Relaxed structures from a DFT study of these cases:
- bis(cyclopentadienyl)ruthenium adsorbed on a full inhibitor layer of butanal (bound by butanal → C4H7O* + ½ H2; 3.8 per nm²) on bare Ru(0001)
- the reaction RuCp2 → C10H9Ru* + H* (by C-H scission; RuCp2 = bis(cyclopentadienyl)ruthenium) at a full inhibitor layer of butanal (bound by butanal → C4H7O* + ½ H2; 3.8 per nm²) on bare Ru(0001)
- bis(cyclopentadienyl)ruthenium adsorbed on a full inhibitor layer of butanal (bound by butanal → C4H7O* + ½ H2; 3.8 per nm²), less one molecule per cell, on bare Ru(0001)
- the reaction RuCp2 → C10H9Ru* + H* (by C-H scission; RuCp2 = bis(cyclopentadienyl)ruthenium) at a full inhibitor layer of butanal (bound by butanal → C4H7O* + ½ H2; 3.8 per nm²), less one molecule per cell, on bare Ru(0001)

They can include metastable forms and reference structures, such as a clean host or a free molecule. Learned potentials proposed many of the starting structures, and made any amorphous part.

A slab (C34H52O6Ru101), relaxed in r2SCAN+rVV10 with the first 50 atoms held:
193
Lattice="13.485 0 0 -6.7425 11.6784 0 0 0 27.5" pbc="T T F"
Ru 0 1.557 6
Ru 2.697 1.557 6
Ru 5.394 1.557 6
Ru 8.091 1.557 6
Ru 10.788 1.557 6
Ru -1.349 3.893 6
Ru 1.348 3.893 6
Ru 4.045 3.893 6
Ru 6.742 3.893 6
Ru 9.439 3.893 6
Ru -2.697 6.229 6
Ru 0 6.229 6
Ru 2.697 6.229 6
Ru 5.394 6.229 6
Ru 8.091 6.229 6
Ru -4.046 8.564 6
Ru -1.349 8.564 6
Ru 1.348 8.564 6
Ru 4.045 8.564 6
Ru 6.742 8.564 6
Ru -5.394 10.9 6
Ru -2.697 10.9 6
Ru 0 10.9 6
Ru 2.697 10.9 6
Ru 5.394 10.9 6
Ru 1.348 0.779 8.126
Ru 4.045 0.779 8.126
Ru 6.742 0.779 8.126
Ru 9.439 0.779 8.126
Ru 12.136 0.779 8.126
Ru 0 3.114 8.126
Ru 2.697 3.114 8.126
Ru 5.394 3.114 8.126
Ru 8.091 3.114 8.126
Ru 10.788 3.114 8.126
Ru -1.349 5.45 8.126
Ru 1.348 5.45 8.126
Ru 4.045 5.45 8.126
Ru 6.742 5.45 8.126
Ru 9.439 5.45 8.126
Ru -2.697 7.786 8.126
Ru 0 7.786 8.126
Ru 2.697 7.786 8.126
Ru 5.394 7.786 8.126
Ru 8.091 7.786 8.126
Ru -4.046 10.121 8.126
Ru -1.349 10.121 8.126
Ru 1.348 10.121 8.126
Ru 4.045 10.121 8.126
Ru 6.742 10.121 8.126
Ru 5.393 1.548 10.232
Ru 2.701 1.56 10.245
Ru 10.77 1.564 10.23
Ru 4.037 3.882 10.249
Ru 2.689 6.237 10.241
Ru 8.072 6.22 10.23
Ru 6.739 8.572 10.225
Ru -5.409 10.893 10.247
Ru -2.696 10.894 10.242
Ru -0.009 10.894 10.247
Ru 5.4 10.879 10.248
Ru 0.006 1.568 10.252
Ru 8.103 1.558 10.269
Ru -1.343 3.886 10.27
Ru 1.35 3.893 10.265
Ru 6.748 3.888 10.262
Ru 9.433 3.867 10.253
Ru -2.687 6.243 10.255
Ru -0.007 6.239 10.264
Ru 5.395 6.23 10.259
Ru -4.036 8.555 10.265
Ru -1.352 8.557 10.257
Ru 1.346 8.557 10.263
Ru 4.039 8.554 10.255
Ru 2.696 10.917 10.263
Ru 1.351 0.754 12.278
Ru 6.736 0.769 12.278
Ru 12.164 0.765 12.279
Ru 2.749 3.113 12.299
Ru 5.41 3.133 12.275
Ru 10.81 3.102 12.305
Ru 6.746 5.447 12.276
Ru -1.356 5.465 12.286
Ru 1.368 5.454 12.308
Ru 4.061 5.453 12.264
Ru 9.447 5.458 12.251
Ru 2.713 7.782 12.287
Ru 8.057 7.772 12.254
Ru -4.053 10.097 12.279
Ru -1.384 10.117 12.309
Ru 1.362 10.116 12.293
Ru 4.02 10.093 12.271
Ru 6.732 10.08 12.34
Ru 9.464 0.723 12.419
Ru 3.976 0.774 12.379
Ru 0.052 3.105 12.357
Ru 8.023 3.115 12.417
Ru -2.73 7.71 12.382
Ru 5.369 7.745 12.382
Ru 0.043 7.778 12.413
H 9.165 5.952 13.992
H 12.029 0.865 14.059
C 10.931 1.376 14.063
C 2.677 0.531 14.179
H 1.593 0.908 14.16
C -3.334 6.512 14.236
C -0.017 9.416 14.161
H 0.932 10.076 14.194
H 5.972 0.888 14.312
O 10.917 2.663 14.325
O 3.264 2.886 14.302
H -0.611 3.801 14.296
O 1.644 5.257 14.336
C 6.403 8.284 14.309
O -1.138 10.071 14.341
C 6.896 2.84 14.389
O 6.623 9.598 14.35
H -4.269 10.051 14.373
H 4.44 10.405 14.376
C 3.566 1.61 14.476
H 5.951 3.405 14.508
H 7.281 7.618 14.464
C 9.962 0.477 14.597
H 7.711 0.862 14.574
C 5.131 7.679 14.551
C 0.206 8.069 14.59
C 0.294 3.322 14.7
C 8.052 3.607 14.732
H -2.134 4.645 14.733
H 4.194 5.734 14.701
C 6.802 1.398 14.841
H 2.332 8.185 14.875
H 4.361 8.375 14.867
H 8.957 3.06 15.007
C 1.282 4.257 15.021
O 8.021 4.889 15.029
C -2.468 5.62 15.046
H 5.939 5.75 15.005
H -0.69 7.62 15.011
C -3.942 10.933 14.975
H -4.489 8.258 15.142
H 2.843 10.108 15.091
C 3.675 10.808 15.073
H 4.36 1.402 15.193
C 5.012 6.31 15.172
H -2.894 10.749 15.207
H 9.279 0.971 15.285
C -3.746 7.488 15.271
H -0.329 1.363 15.386
C 1.441 7.872 15.44
H 1.593 6.821 15.656
C 0.084 2.287 15.786
H 1.82 4.138 15.974
H -5.847 11.067 16.011
H 1.07 2.011 16.177
C -2.06 6.266 16.23
C -4.791 10.931 16.243
C 6.555 1.216 16.341
C -2.869 7.437 16.37
H 5.216 11.503 16.438
C 4.337 10.856 16.45
H 6.313 0.174 16.566
H 11.705 3.058 16.58
H 1.191 9.733 16.567
H 5.729 1.842 16.692
Ru 9.395 5.625 16.699
C 4.719 6.395 16.67
C 1.335 8.663 16.746
H 4.659 9.86 16.764
H -4.691 9.981 16.776
H 2.278 0.054 16.912
H 7.444 1.496 16.913
C -0.788 2.779 16.942
H -1.266 5.952 16.892
H 3.749 6.864 16.851
H 4.701 5.403 17.129
H 5.48 6.998 17.171
H -2.8 8.172 17.159
H 3.636 11.244 17.196
H 6.954 4.164 17.336
H 0.475 8.317 17.328
H -0.335 3.659 17.41
H 2.229 8.544 17.363
H 9.293 2.837 17.591
H -0.9 2.01 17.713
C 7.84 4.538 17.825
C 9.087 3.843 17.921
C 7.987 5.842 18.369
H 7.218 6.592 18.449
C 10.019 4.73 18.54
H -2.434 4.504 18.758
C 9.345 5.966 18.812
H -3.708 6.833 19.289

A slab (C30H45O5Ru101), relaxed in r2SCAN+rVV10 with the first 50 atoms held:
181
Lattice="13.485 0 0 -6.7425 11.6784 0 0 0 27.5" pbc="T T F"
Ru 0 1.557 6
Ru 2.697 1.557 6
Ru 5.394 1.557 6
Ru 8.091 1.557 6
Ru 10.788 1.557 6
Ru -1.349 3.893 6
Ru 1.348 3.893 6
Ru 4.045 3.893 6
Ru 6.742 3.893 6
Ru 9.439 3.893 6
Ru -2.697 6.229 6
Ru 0 6.229 6
Ru 2.697 6.229 6
Ru 5.394 6.229 6
Ru 8.091 6.229 6
Ru -4.046 8.564 6
Ru -1.349 8.564 6
Ru 1.348 8.564 6
Ru 4.045 8.564 6
Ru 6.742 8.564 6
Ru -5.394 10.9 6
Ru -2.697 10.9 6
Ru 0 10.9 6
Ru 2.697 10.9 6
Ru 5.394 10.9 6
Ru 1.348 0.779 8.126
Ru 4.045 0.779 8.126
Ru 6.742 0.779 8.126
Ru 9.439 0.779 8.126
Ru 12.136 0.779 8.126
Ru 0 3.114 8.126
Ru 2.697 3.114 8.126
Ru 5.394 3.114 8.126
Ru 8.091 3.114 8.126
Ru 10.788 3.114 8.126
Ru -1.349 5.45 8.126
Ru 1.348 5.45 8.126
Ru 4.045 5.45 8.126
Ru 6.742 5.45 8.126
Ru 9.439 5.45 8.126
Ru -2.697 7.786 8.126
Ru 0 7.786 8.126
Ru 2.697 7.786 8.126
Ru 5.394 7.786 8.126
Ru 8.091 7.786 8.126
Ru -4.046 10.121 8.126
Ru -1.349 10.121 8.126
Ru 1.348 10.121 8.126
Ru 4.045 10.121 8.126
Ru 6.742 10.121 8.126
Ru 5.389 1.564 10.234
Ru 8.09 1.555 10.247
Ru 10.784 1.56 10.231
Ru 1.348 3.893 10.239
Ru -2.709 6.24 10.248
Ru 2.694 6.234 10.249
Ru 5.401 6.216 10.231
Ru -1.354 8.557 10.228
Ru 4.048 8.563 10.24
Ru 6.757 8.551 10.244
Ru 5.39 10.885 10.238
Ru 2.7 1.545 10.264
Ru 0 1.559 10.263
Ru -1.356 3.882 10.264
Ru 4.047 3.879 10.261
Ru 6.727 3.891 10.264
Ru 9.443 3.883 10.261
Ru 0.005 6.222 10.251
Ru 8.081 6.232 10.255
Ru -4.052 8.561 10.266
Ru 1.354 8.56 10.256
Ru -5.398 10.89 10.274
Ru -2.704 10.898 10.263
Ru -0.006 10.895 10.251
Ru 2.69 10.904 10.259
Ru 1.339 0.742 12.29
Ru 6.737 0.75 12.271
Ru 12.141 0.777 12.266
Ru 2.682 3.099 12.298
Ru 8.077 3.146 12.277
Ru 10.765 3.095 12.339
Ru -1.374 5.436 12.273
Ru 1.352 5.447 12.31
Ru 4.072 5.43 12.279
Ru 6.762 5.446 12.292
Ru 9.396 5.464 12.283
Ru 0.029 7.761 12.3
Ru 2.728 7.8 12.311
Ru 8.096 7.756 12.309
Ru -4.076 10.097 12.303
Ru -1.322 10.084 12.299
Ru 1.365 10.122 12.281
Ru 4.1 10.127 12.283
Ru 6.699 10.121 12.344
Ru 4.023 0.754 12.408
Ru 9.393 0.762 12.371
Ru 0.009 3.08 12.363
Ru 5.404 3.101 12.353
Ru -2.696 7.749 12.383
Ru 5.378 7.735 12.379
C -1.227 8.368 14.134
O 5.259 9.941 14.111
C 1.235 3.861 14.234
H -0.182 7.802 14.15
H 3.243 8.291 14.214
C 5.215 1.215 14.294
O 5.609 2.504 14.288
O 10.498 2.767 14.339
H 2.268 3.373 14.279
O 1.232 5.166 14.342
H -1.209 5.669 14.306
C 4.226 7.724 14.251
O -1.155 9.661 14.325
C 10.309 1.454 14.363
C 5.344 8.615 14.385
H 6.006 0.463 14.502
H 3.765 5.608 14.507
C -2.311 7.525 14.542
C 9.037 0.846 14.551
H 11.198 0.824 14.564
C 3.86 0.878 14.6
H 1.238 1.167 14.627
C 0.137 3.007 14.552
H 8.236 1.555 14.779
H -3.087 10.418 14.807
H 1.362 10.592 14.807
H 3.314 1.777 14.885
H -0.742 3.511 14.946
H -2.869 5.485 14.945
C -1.984 6.122 14.982
H 6.165 8.337 15.048
H -0.423 1.013 15.136
H 8.575 3.961 15.102
C 4.128 6.478 15.101
H -3.095 8.016 15.118
H 3.1 10.624 15.106
C 0.441 1.678 15.195
H 7.281 6.299 15.287
C 2.176 11.191 15.253
C -3.343 11.327 15.353
H -4.434 11.357 15.414
H 5.116 6.19 15.471
H 2.179 7.019 15.863
C 8.543 4.596 15.975
C 7.852 5.839 16.083
C 3.146 6.689 16.25
H 4.526 3.939 16.262
C -1.359 6.077 16.377
H -0.408 6.615 16.393
C 0.876 1.83 16.653
H 6.111 1.841 16.684
H 1.792 2.422 16.733
H -1.175 5.048 16.692
H -1.669 11.082 16.708
C 1.894 11.359 16.746
H 2.977 5.766 16.805
C -2.749 11.234 16.76
H 7.703 0.223 16.911
H 3.528 7.449 16.937
H 1.056 0.859 17.119
H -2.038 6.537 17.098
H 9.438 0.245 17.228
H 0.1 2.343 17.228
C 5.052 3.738 17.183
C 9.221 4.358 17.209
H 1.811 10.388 17.24
H 3.805 0.467 17.333
H -3.181 10.39 17.304
C 5.903 2.614 17.404
H 9.841 3.502 17.431
C 8.09 6.369 17.388
Ru 7.084 4.433 17.573
H 7.707 7.3 17.779
C 8.938 5.452 18.086
C 5.055 4.531 18.374
H 4.512 5.449 18.533
C 6.43 2.706 18.727
H 9.302 5.568 19.095
H 7.108 2.005 19.19
C 5.907 3.892 19.327
H 6.118 4.244 20.325

A slab (C30H45O5Ru101), relaxed in r2SCAN+rVV10 with the first 50 atoms held:
181
Lattice="13.485 0 0 -6.7425 11.6784 0 0 0 27.5" pbc="T T F"
Ru 0 1.557 6
Ru 2.697 1.557 6
Ru 5.394 1.557 6
Ru 8.091 1.557 6
Ru 10.788 1.557 6
Ru -1.349 3.893 6
Ru 1.348 3.893 6
Ru 4.045 3.893 6
Ru 6.742 3.893 6
Ru 9.439 3.893 6
Ru -2.697 6.229 6
Ru 0 6.229 6
Ru 2.697 6.229 6
Ru 5.394 6.229 6
Ru 8.091 6.229 6
Ru -4.046 8.564 6
Ru -1.349 8.564 6
Ru 1.348 8.564 6
Ru 4.045 8.564 6
Ru 6.742 8.564 6
Ru -5.394 10.9 6
Ru -2.697 10.9 6
Ru 0 10.9 6
Ru 2.697 10.9 6
Ru 5.394 10.9 6
Ru 1.348 0.779 8.126
Ru 4.045 0.779 8.126
Ru 6.742 0.779 8.126
Ru 9.439 0.779 8.126
Ru 12.136 0.779 8.126
Ru 0 3.114 8.126
Ru 2.697 3.114 8.126
Ru 5.394 3.114 8.126
Ru 8.091 3.114 8.126
Ru 10.788 3.114 8.126
Ru -1.349 5.45 8.126
Ru 1.348 5.45 8.126
Ru 4.045 5.45 8.126
Ru 6.742 5.45 8.126
Ru 9.439 5.45 8.126
Ru -2.697 7.786 8.126
Ru 0 7.786 8.126
Ru 2.697 7.786 8.126
Ru 5.394 7.786 8.126
Ru 8.091 7.786 8.126
Ru -4.046 10.121 8.126
Ru -1.349 10.121 8.126
Ru 1.348 10.121 8.126
Ru 4.045 10.121 8.126
Ru 6.742 10.121 8.126
Ru 2.684 1.558 10.239
Ru 8.084 1.564 10.242
Ru 10.797 1.552 10.226
Ru 1.35 3.887 10.248
Ru 0.001 6.223 10.239
Ru 5.406 6.211 10.228
Ru -1.352 8.564 10.234
Ru 4.041 8.567 10.234
Ru 6.754 8.555 10.239
Ru -2.693 10.881 10.237
Ru 2.696 10.886 10.241
Ru 5.379 10.891 10.25
Ru -0.003 1.548 10.26
Ru 5.4 1.552 10.25
Ru -1.351 3.881 10.27
Ru 4.042 3.88 10.255
Ru 6.728 3.882 10.281
Ru 9.433 3.883 10.253
Ru -2.699 6.232 10.272
Ru 2.691 6.233 10.251
Ru 8.072 6.231 10.254
Ru -4.052 8.556 10.271
Ru 1.346 8.555 10.267
Ru -5.408 10.892 10.277
Ru -0.016 10.909 10.257
Ru 3.994 0.745 12.344
Ru 9.396 0.743 12.34
Ru 1.354 0.775 12.308
Ru 6.768 0.792 12.309
Ru 12.147 0.774 12.275
Ru 2.755 3.125 12.295
Ru 5.332 3.123 12.338
Ru 10.719 3.114 12.314
Ru 8.131 3.153 12.317
Ru -1.294 5.442 12.295
Ru 1.291 5.459 12.306
Ru 4.052 5.453 12.275
Ru 6.768 5.456 12.296
Ru 9.4 5.48 12.279
Ru -0.001 7.772 12.293
Ru 2.708 7.798 12.313
Ru 8.081 7.754 12.303
Ru -4.078 10.096 12.296
Ru -1.329 10.106 12.32
Ru 1.352 10.113 12.278
Ru 4.095 10.132 12.306
Ru 6.678 10.123 12.335
Ru -0.061 3.069 12.407
Ru 5.373 7.743 12.351
Ru -2.714 7.76 12.394
O 3.861 2.885 14.144
O 9.364 2.896 14.117
O 0.143 5.326 14.111
O 5.203 9.874 14.15
C 2.849 0.661 14.24
H 1.863 1.209 14.225
C 4.221 7.628 14.221
H 3.219 8.161 14.242
C -1.459 8.383 14.242
C 8.336 0.67 14.267
H 7.341 1.196 14.299
H 4.025 5.412 14.315
H -0.509 7.762 14.322
O -1.3 9.696 14.325
C 3.96 1.556 14.383
C 9.446 1.571 14.366
C 0.318 4.018 14.414
C 5.317 8.545 14.382
H -4.218 10.18 14.359
H 1.208 10.209 14.5
C -0.755 3.114 14.551
H -1.751 3.56 14.58
C -2.681 7.729 14.598
H -2.039 5.693 14.846
H 1.288 3.771 14.852
H 12.446 1.006 14.982
H 4.796 1.258 15.019
H 10.298 1.261 14.972
H 7.215 4.329 15.049
C 4.205 6.311 14.967
H 6.16 8.255 15.012
H -3.43 8.427 14.969
C -3.923 11.044 15.011
C 1.633 11.067 15.068
H 9.758 5.983 15.241
C -2.715 6.405 15.32
H -2.915 10.797 15.344
H 2.678 10.805 15.266
C -0.591 1.903 15.434
H 5.193 6.117 15.399
H 0.472 1.677 15.536
H 2.122 6.339 15.549
H -5.953 11.09 15.78
C 7.108 3.913 16.043
C 3.105 6.267 16.023
H -0.223 11.374 16.136
C -4.929 11.03 16.157
H 4.893 3.725 16.273
C 0.83 11.186 16.36
H 3.149 5.338 16.595
C 5.878 3.597 16.696
H 9.228 3.681 16.699
H 3.208 7.102 16.722
H -4.837 10.109 16.737
H 1.985 0.194 16.833
C -1.188 2.139 16.821
H 11.225 2.344 16.76
C -2.32 6.56 16.789
H 8.117 7.556 16.843
C 8.178 3.562 16.92
H -1.269 6.85 16.872
H 0.886 10.266 16.944
H 7.947 0.336 16.967
H 5.439 7.504 17.156
H -0.714 2.998 17.302
H -2.463 5.624 17.335
H -2.918 7.332 17.28
H 12.437 1.265 17.461
C 7.585 7.166 17.698
Ru 6.962 5.085 17.886
C 6.165 7.125 17.857
C 6.188 3.049 17.98
C 7.611 3.027 18.118
H 5.475 2.708 18.715
C 8.172 6.596 18.871
H 8.16 2.669 18.977
C 5.874 6.526 19.119
H 9.227 6.482 19.063
H 4.89 6.356 19.528
C 7.114 6.201 19.747
H 7.234 5.739 20.715

A slab (C20H35O5Ru100), relaxed in r2SCAN+rVV10 with the first 50 atoms held:
160
Lattice="13.485 0 0 -6.7425 11.6784 0 0 0 25" pbc="T T F"
Ru 0 1.557 6
Ru 2.697 1.557 6
Ru 5.394 1.557 6
Ru 8.091 1.557 6
Ru 10.788 1.557 6
Ru -1.349 3.893 6
Ru 1.348 3.893 6
Ru 4.045 3.893 6
Ru 6.742 3.893 6
Ru 9.439 3.893 6
Ru -2.697 6.229 6
Ru 0 6.229 6
Ru 2.697 6.229 6
Ru 5.394 6.229 6
Ru 8.091 6.229 6
Ru -4.046 8.564 6
Ru -1.349 8.564 6
Ru 1.348 8.564 6
Ru 4.045 8.564 6
Ru 6.742 8.564 6
Ru -5.394 10.9 6
Ru -2.697 10.9 6
Ru 0 10.9 6
Ru 2.697 10.9 6
Ru 5.394 10.9 6
Ru 1.348 0.779 8.126
Ru 4.045 0.779 8.126
Ru 6.742 0.779 8.126
Ru 9.439 0.779 8.126
Ru 12.136 0.779 8.126
Ru 0 3.114 8.126
Ru 2.697 3.114 8.126
Ru 5.394 3.114 8.126
Ru 8.091 3.114 8.126
Ru 10.788 3.114 8.126
Ru -1.349 5.45 8.126
Ru 1.348 5.45 8.126
Ru 4.045 5.45 8.126
Ru 6.742 5.45 8.126
Ru 9.439 5.45 8.126
Ru -2.697 7.786 8.126
Ru 0 7.786 8.126
Ru 2.697 7.786 8.126
Ru 5.394 7.786 8.126
Ru 8.091 7.786 8.126
Ru -4.046 10.121 8.126
Ru -1.349 10.121 8.126
Ru 1.348 10.121 8.126
Ru 4.045 10.121 8.126
Ru 6.742 10.121 8.126
Ru 2.683 1.559 10.238
Ru 8.083 1.565 10.244
Ru 10.796 1.554 10.228
Ru 1.351 3.887 10.248
Ru 0.001 6.223 10.238
Ru 5.407 6.211 10.23
Ru -1.351 8.563 10.234
Ru 4.041 8.567 10.234
Ru 6.755 8.555 10.239
Ru -2.692 10.882 10.236
Ru 2.697 10.887 10.239
Ru 5.378 10.892 10.248
Ru -0.004 1.548 10.257
Ru 5.4 1.552 10.251
Ru -1.355 3.881 10.275
Ru 4.042 3.88 10.255
Ru 6.729 3.883 10.28
Ru 9.43 3.882 10.258
Ru -2.699 6.231 10.272
Ru 2.692 6.233 10.251
Ru 8.073 6.232 10.255
Ru -4.051 8.556 10.271
Ru 1.347 8.554 10.267
Ru -5.409 10.893 10.277
Ru -0.016 10.908 10.256
Ru 3.993 0.746 12.341
Ru 9.397 0.747 12.339
Ru 1.351 0.775 12.309
Ru 6.768 0.788 12.311
Ru 12.147 0.773 12.274
Ru 2.757 3.127 12.295
Ru 5.334 3.124 12.338
Ru 10.723 3.119 12.319
Ru 8.128 3.152 12.328
Ru -1.291 5.445 12.296
Ru 1.294 5.458 12.306
Ru 4.053 5.452 12.275
Ru 6.768 5.455 12.296
Ru 9.404 5.48 12.281
Ru 0.001 7.775 12.29
Ru 2.71 7.796 12.314
Ru 8.081 7.755 12.302
Ru -4.078 10.098 12.293
Ru -1.334 10.103 12.321
Ru 1.353 10.11 12.278
Ru 4.095 10.132 12.305
Ru 6.679 10.124 12.332
Ru -0.06 3.072 12.406
Ru 5.374 7.744 12.355
Ru -2.711 7.76 12.391
O 3.864 2.878 14.144
O 0.147 5.33 14.106
C 8.305 0.628 14.243
C 2.829 0.665 14.233
H 1.848 1.225 14.221
O 9.28 2.88 14.151
C 4.221 7.629 14.223
H 3.214 8.152 14.246
O 5.186 9.883 14.153
H 7.295 1.133 14.281
H 4.017 5.419 14.337
C -1.49 8.402 14.268
O -1.339 9.714 14.331
H -4.186 10.169 14.332
C 3.948 1.55 14.381
C 9.391 1.558 14.376
C 0.303 4.015 14.401
H -0.541 7.787 14.351
C 5.309 8.555 14.386
C -0.794 3.134 14.526
H 1.209 10.153 14.459
H -1.778 3.61 14.554
C -2.71 7.731 14.596
H 1.261 3.757 14.86
H -3.491 8.406 14.937
H 12.349 1.036 14.965
H 4.777 1.238 15.019
H 10.239 1.257 14.993
H 9.893 5.811 14.993
C 4.218 6.317 14.979
H 6.147 8.274 15.027
C -3.96 11.044 14.998
C 1.626 11.016 15.03
H -1.834 5.833 15.053
H 2.676 10.768 15.218
C -2.723 6.405 15.316
C -0.669 1.924 15.417
H 5.219 6.126 15.378
H -2.968 10.817 15.392
H 0.387 1.67 15.529
H 2.158 6.403 15.626
H -6.033 11.06 15.629
C 3.151 6.287 16.068
C -5.037 10.998 16.074
H -0.223 11.283 16.117
C 0.832 11.1 16.33
H 3.176 5.34 16.61
H -4.974 10.063 16.635
H 11.153 2.461 16.712
H 1.824 0.147 16.779
C 12.209 2.19 16.794
C -2.779 6.602 16.832
H 3.309 7.101 16.781
H 0.9 10.167 16.892
H 7.954 0.234 16.955
H -3.675 7.156 17.125
H -1.91 7.165 17.18
H -0.762 3.02 17.285
H -2.794 5.64 17.349
H 12.286 1.309 17.435

A slab (C30H45O5Ru101), relaxed in r2SCAN+rVV10 with the first 50 atoms held:
181
Lattice="13.485 0 0 -6.7425 11.6784 0 0 0 27.5" pbc="T T F"
Ru 0 1.557 6
Ru 2.697 1.557 6
Ru 5.394 1.557 6
Ru 8.091 1.557 6
Ru 10.788 1.557 6
Ru -1.349 3.893 6
Ru 1.348 3.893 6
Ru 4.045 3.893 6
Ru 6.742 3.893 6
Ru 9.439 3.893 6
Ru -2.697 6.229 6
Ru 0 6.229 6
Ru 2.697 6.229 6
Ru 5.394 6.229 6
Ru 8.091 6.229 6
Ru -4.046 8.564 6
Ru -1.349 8.564 6
Ru 1.348 8.564 6
Ru 4.045 8.564 6
Ru 6.742 8.564 6
Ru -5.394 10.9 6
Ru -2.697 10.9 6
Ru 0 10.9 6
Ru 2.697 10.9 6
Ru 5.394 10.9 6
Ru 1.348 0.779 8.126
Ru 4.045 0.779 8.126
Ru 6.742 0.779 8.126
Ru 9.439 0.779 8.126
Ru 12.136 0.779 8.126
Ru 0 3.114 8.126
Ru 2.697 3.114 8.126
Ru 5.394 3.114 8.126
Ru 8.091 3.114 8.126
Ru 10.788 3.114 8.126
Ru -1.349 5.45 8.126
Ru 1.348 5.45 8.126
Ru 4.045 5.45 8.126
Ru 6.742 5.45 8.126
Ru 9.439 5.45 8.126
Ru -2.697 7.786 8.126
Ru 0 7.786 8.126
Ru 2.697 7.786 8.126
Ru 5.394 7.786 8.126
Ru 8.091 7.786 8.126
Ru -4.046 10.121 8.126
Ru -1.349 10.121 8.126
Ru 1.348 10.121 8.126
Ru 4.045 10.121 8.126
Ru 6.742 10.121 8.126
Ru 5.379 1.56 10.233
Ru 10.782 1.557 10.235
Ru 1.346 3.893 10.228
Ru 4.048 3.883 10.243
Ru 0.009 6.215 10.237
Ru 2.678 6.237 10.247
Ru 5.402 6.224 10.233
Ru 8.086 6.248 10.243
Ru -1.347 8.555 10.241
Ru 1.348 8.562 10.243
Ru 4.041 8.563 10.248
Ru -0.003 10.891 10.231
Ru 5.39 10.89 10.24
Ru 2.696 1.539 10.258
Ru 0 1.559 10.255
Ru 8.1 1.556 10.254
Ru -1.351 3.886 10.26
Ru 6.732 3.891 10.257
Ru 9.445 3.888 10.258
Ru -2.7 6.228 10.252
Ru -4.06 8.57 10.272
Ru 6.749 8.555 10.251
Ru -5.394 10.881 10.278
Ru -2.711 10.904 10.263
Ru 2.68 10.907 10.284
Ru 4.045 5.441 12.249
Ru 1.34 0.738 12.289
Ru 6.737 0.781 12.269
Ru 12.143 0.781 12.269
Ru 2.701 3.092 12.281
Ru 5.399 3.114 12.316
Ru 8.087 3.117 12.267
Ru 10.788 3.108 12.326
Ru -1.348 5.435 12.268
Ru 1.371 5.434 12.31
Ru 6.758 5.441 12.297
Ru 9.445 5.458 12.311
Ru -2.669 7.798 12.292
Ru 2.705 7.782 12.298
Ru -4.065 10.101 12.324
Ru -1.312 10.112 12.27
Ru 1.27 10.124 12.307
Ru 4.093 10.136 12.275
Ru 4.023 0.756 12.403
Ru 9.403 0.771 12.397
Ru 0.025 3.072 12.367
Ru -0.057 7.737 12.38
Ru 8.102 7.746 12.425
Ru 5.293 7.753 12.38
Ru 6.677 10.138 12.367
H -5.398 9.354 13.394
C 8.128 6.411 14.024
C 1.378 3.695 14.147
O -0.104 9.975 14.076
O 5.221 9.967 14.109
C 5.349 1.433 14.223
H 2.411 3.165 14.18
H 3.154 8.38 14.2
H 6.278 0.785 14.295
C 10.478 1.55 14.312
O 5.535 2.741 14.325
O 10.625 2.863 14.334
O 1.435 4.996 14.319
C 4.109 7.781 14.296
C -1.039 7.726 14.366
H -2.048 8.207 14.375
C 5.261 8.632 14.359
C 0.042 8.659 14.364
H 11.398 0.937 14.456
H 1.405 1.005 14.531
C 0.284 2.859 14.54
H 6 5.704 14.508
C 4.113 0.82 14.603
C 9.236 0.911 14.598
C 7.064 5.584 14.648
H -3.172 6.384 14.638
C 9.356 5.9 14.685
H 8.455 1.635 14.848
H -1.397 5.632 14.84
H 3.684 5.696 14.807
H 6.111 8.294 14.95
H 3.421 1.579 14.964
H -0.547 3.377 15.018
H 0.926 8.426 14.957
H -2.087 10.451 14.987
H -0.25 0.83 15.071
C 0.608 1.503 15.125
H 3.267 10.669 15.141
H 0.16 6.226 15.265
C -0.886 6.516 15.26
C 3.979 6.639 15.291
H 1.525 10.834 15.34
H -3.726 10.879 15.443
C -2.69 11.24 15.435
C 2.477 11.352 15.463
C 7.628 4.681 15.605
C 9.026 4.891 15.648
H 4.946 6.476 15.768
H 1.95 7.001 15.961
H 7.465 9.636 16.036
H 7.062 3.965 16.181
Ru 8.039 6.756 16.206
H 9.734 4.366 16.269
C 2.957 6.96 16.376
C 1.081 1.602 16.577
H 1.963 2.241 16.66
C -1.366 6.762 16.687
H -2.441 6.938 16.725
H 5.595 0.133 16.843
H 3.175 7.924 16.847
C 7.676 8.856 16.755
C 9.427 0.04 16.935
H -3.58 8.891 16.877
C -2.198 11.509 16.86
H 1.328 0.618 16.982
H 10.401 0.513 17.086
H 2.959 6.189 17.149
H -0.86 7.633 17.113
H 0.296 2.039 17.199
C -4.514 8.461 17.202
H 3.973 0.631 17.334
H 8.661 0.74 17.279
H -1.144 5.898 17.319
H 5.643 8.086 17.297
C 6.715 8.029 17.413
H -2.279 10.62 17.49
H 2.637 10.83 17.571
C 8.813 7.394 18.139
C 7.416 7.125 18.265
H -3.877 6.881 18.657
H 6.969 6.375 18.898
